Relaxed structures from a DFT study of the asymmetric 86° grain boundary (8 -9 1 5)/(4 -3 -1 -15) in hcp Ru

They can include metastable forms and reference structures, such as a clean host or a free molecule. Learned potentials proposed many of the starting structures, and made any amorphous part.

A form of the boundary (Ru232), relaxed in r2SCAN:
232
Lattice="9.7382 0 -0.0002 0.3638 10.6345 -0.0025 -0.9602 -2.6706 30.8906" pbc="T T T"
Ru 9.348 9.543 0.025
Ru 2.243 9.275 0.241
Ru 0.743 7.102 0.29
Ru 1.875 4.662 0.545
Ru 3.371 6.839 0.503
Ru 3.005 2.213 0.806
Ru 4.498 4.391 0.767
Ru 5.611 1.95 1.019
Ru 4.485 10.406 1.072
Ru 5.614 7.962 1.336
Ru 7.1 10.146 1.283
Ru 8.231 7.686 1.538
Ru 6.737 5.518 1.59
Ru 7.851 3.075 1.833
Ru 9.356 5.252 1.798
Ru 8.984 0.637 2.092
Ru 0.761 2.81 2.051
Ru 1.874 0.357 2.314
Ru 0.738 8.819 2.357
Ru 1.871 6.387 2.623
Ru 3.367 8.56 2.608
Ru 3.005 3.944 2.889
Ru 4.5 6.115 2.857
Ru 5.614 3.663 3.129
Ru 4.127 1.464 3.161
Ru 6.732 1.218 3.381
Ru 5.61 9.673 3.439
Ru 8.23 9.415 3.624
Ru 6.743 7.235 3.676
Ru 7.876 4.784 3.94
Ru 9.367 6.984 3.905
Ru 8.966 2.375 4.134
Ru 0.751 4.543 4.109
Ru 0.399 -0.086 4.436
Ru 1.917 2.101 4.371
Ru 3.014 -0.36 4.712
Ru 1.885 8.103 4.749
Ru 2.978 5.676 4.964
Ru 4.522 7.819 4.972
Ru 5.625 5.392 5.195
Ru 4.136 3.192 5.301
Ru 6.748 2.933 5.536
Ru 7.868 0.508 5.616
Ru 5.224 0.776 5.581
Ru 6.725 8.952 5.811
Ru 9.325 8.697 5.918
Ru 7.851 6.479 6.042
Ru 9 4.059 6.249
Ru 0.381 1.665 6.31
Ru 0.737 6.217 6.263
Ru 1.862 3.824 6.432
Ru 1.799 9.838 6.751
Ru 2.953 1.341 6.908
Ru 3.022 7.394 7.09
Ru 4.45 9.527 7.072
Ru 4.056 4.917 7.2
Ru 5.59 7.076 7.441
Ru 6.78 4.638 7.56
Ru 5.241 2.5 7.717
Ru 6.721 0.036 7.832
Ru 7.979 2.236 7.842
Ru 7.951 8.121 8.009
Ru 0.734 7.934 8.206
Ru 9.038 5.744 8.373
Ru 0.565 1.347 8.583
Ru 1.943 5.608 8.697
Ru 2.678 3.192 8.769
Ru 4.584 0.35 9.078
Ru 8.942 -0.731 9.312
Ru 2.165 -0.429 9.258
Ru 4.975 4.867 9.416
Ru 4.34 8.243 9.445
Ru 0.017 3.637 9.665
Ru 6.824 9.239 9.873
Ru 7 3.216 9.971
Ru 1.869 7.892 10.331
Ru 4.449 2.556 10.38
Ru 8.854 7.381 10.437
Ru 6.27 6.802 10.634
Ru 1.804 1.897 10.68
Ru 8.836 1.426 10.755
Ru 6.263 0.858 11.037
Ru 3.559 6.182 10.984
Ru 1.038 5.587 11.204
Ru 3.648 0.123 11.405
Ru 8.152 5.027 11.422
Ru 0.992 -0.453 11.555
Ru 8.135 -1.012 11.795
Ru 5.531 4.387 11.87
Ru 2.903 3.821 12.036
Ru 5.798 8.968 12.132
Ru 0.264 3.209 12.271
Ru 3.297 8.426 12.372
Ru 7.397 2.636 12.559
Ru 0.616 7.799 12.574
Ru 7.748 7.214 12.789
Ru 4.76 2.002 12.87
Ru 2.139 1.37 13.13
Ru 5.141 6.631 13.098
Ru 9.246 0.819 13.31
Ru 2.493 6.018 13.355
Ru 6.636 0.215 13.582
Ru -0.127 5.435 13.629
Ru 4.014 -0.374 13.917
Ru 7.042 4.847 13.884
Ru 1.385 -0.993 14.118
Ru 4.363 4.23 14.169
Ru 1.757 3.648 14.423
Ru 8.865 9.067 14.373
Ru 6.274 8.472 14.628
Ru 8.882 3.052 14.69
Ru 6.273 2.457 14.944
Ru 3.619 7.859 14.892
Ru 1.001 7.272 15.152
Ru 3.627 1.877 15.257
Ru 8.138 6.707 15.409
Ru 1.003 1.25 15.481
Ru 5.514 6.08 15.633
Ru 8.14 0.685 15.738
Ru 2.868 5.5 15.946
Ru 5.522 0.098 15.998
Ru 0.259 4.905 16.2
Ru 2.867 -0.516 16.262
Ru 0.276 -1.11 16.517
Ru 7.384 4.309 16.467
Ru 4.778 3.727 16.721
Ru 7.756 8.949 16.772
Ru 2.099 3.109 17.006
Ru 5.127 8.331 16.973
Ru 9.268 2.522 17.261
Ru 2.505 7.742 17.308
Ru 6.648 1.939 17.535
Ru -0.105 7.138 17.58
Ru 4 1.325 17.792
Ru 7.002 6.586 17.76
Ru 4.381 5.955 18.02
Ru 1.393 0.742 18.101
Ru 8.525 0.158 18.316
Ru 1.744 5.32 18.331
Ru 5.845 -0.47 18.518
Ru 8.878 4.747 18.619
Ru 3.343 -1.012 18.758
Ru 6.239 4.136 18.854
Ru 3.61 3.57 19.02
Ru 1.006 8.969 19.095
Ru 8.149 8.409 19.335
Ru 0.989 2.929 19.468
Ru 5.493 7.834 19.485
Ru 8.103 2.37 19.686
Ru 5.582 1.775 19.905
Ru 2.878 7.099 19.853
Ru 0.305 6.531 20.135
Ru 7.337 6.06 20.21
Ru 2.871 1.155 20.256
Ru 0.288 0.576 20.453
Ru 4.692 5.401 20.51
Ru 7.272 0.065 20.559
Ru 2.141 4.741 20.919
Ru 2.318 -1.282 21.017
Ru 9.124 4.32 21.225
Ru 4.801 -0.287 21.445
Ru 4.166 3.09 21.474
Ru 6.977 8.385 21.632
Ru 0.199 8.688 21.578
Ru 4.557 7.606 21.812
Ru 6.464 4.764 22.121
Ru 7.198 2.349 22.193
Ru 8.576 6.61 22.307
Ru 0.103 2.213 22.517
Ru 8.407 0.022 22.684
Ru 1.19 -0.164 22.881
Ru 1.162 5.721 23.048
Ru 2.42 7.921 23.058
Ru 3.9 5.457 23.173
Ru 2.361 3.319 23.33
Ru 3.551 0.881 23.449
Ru 5.085 3.04 23.69
Ru 4.691 -1.57 23.818
Ru 6.119 0.563 23.8
Ru 6.188 6.616 23.982
Ru 7.342 -1.881 24.139
Ru 7.279 4.132 24.458
Ru 8.404 1.739 24.627
Ru 0.141 3.898 24.641
Ru 8.76 6.291 24.58
Ru 1.291 1.477 24.848
Ru -0.184 -0.74 24.972
Ru 2.417 -0.996 25.079
Ru 3.917 7.18 25.309
Ru 1.273 7.448 25.274
Ru 2.393 5.024 25.354
Ru 5.005 4.765 25.589
Ru 3.516 2.565 25.695
Ru 4.619 0.138 25.918
Ru 6.163 2.28 25.926
Ru 7.256 -0.146 26.141
Ru 6.127 8.316 26.178
Ru 7.224 5.855 26.519
Ru 8.743 8.042 26.454
Ru 8.391 3.413 26.781
Ru 0.175 5.581 26.756
Ru 1.265 3.172 26.949
Ru -0.225 0.972 26.985
Ru 2.398 0.722 27.214
Ru 0.911 -1.459 27.266
Ru 3.531 -1.717 27.451
Ru 2.409 6.738 27.509
Ru 5.014 6.493 27.729
Ru 3.527 4.294 27.761
Ru 4.641 1.842 28.033
Ru 6.136 4.013 28.001
Ru 5.774 -0.603 28.282
Ru 7.27 1.569 28.267
Ru 8.403 -0.863 28.533
Ru 7.267 7.6 28.576
Ru 8.381 5.146 28.839
Ru 0.157 7.32 28.798
Ru -0.215 2.704 29.092
Ru 1.29 4.881 29.057
Ru 2.404 2.439 29.3
Ru 0.91 0.27 29.352
Ru 2.041 -2.189 29.607
Ru 3.527 -0.006 29.554
Ru 4.656 -2.45 29.818
Ru 3.53 6.007 29.871
Ru 4.643 3.565 30.123
Ru 6.136 5.743 30.084
Ru 7.266 3.294 30.345
Ru 5.77 1.117 30.387
Ru 6.898 -1.319 30.649
Ru 8.398 0.855 30.6
Ru -0.207 -1.587 30.865
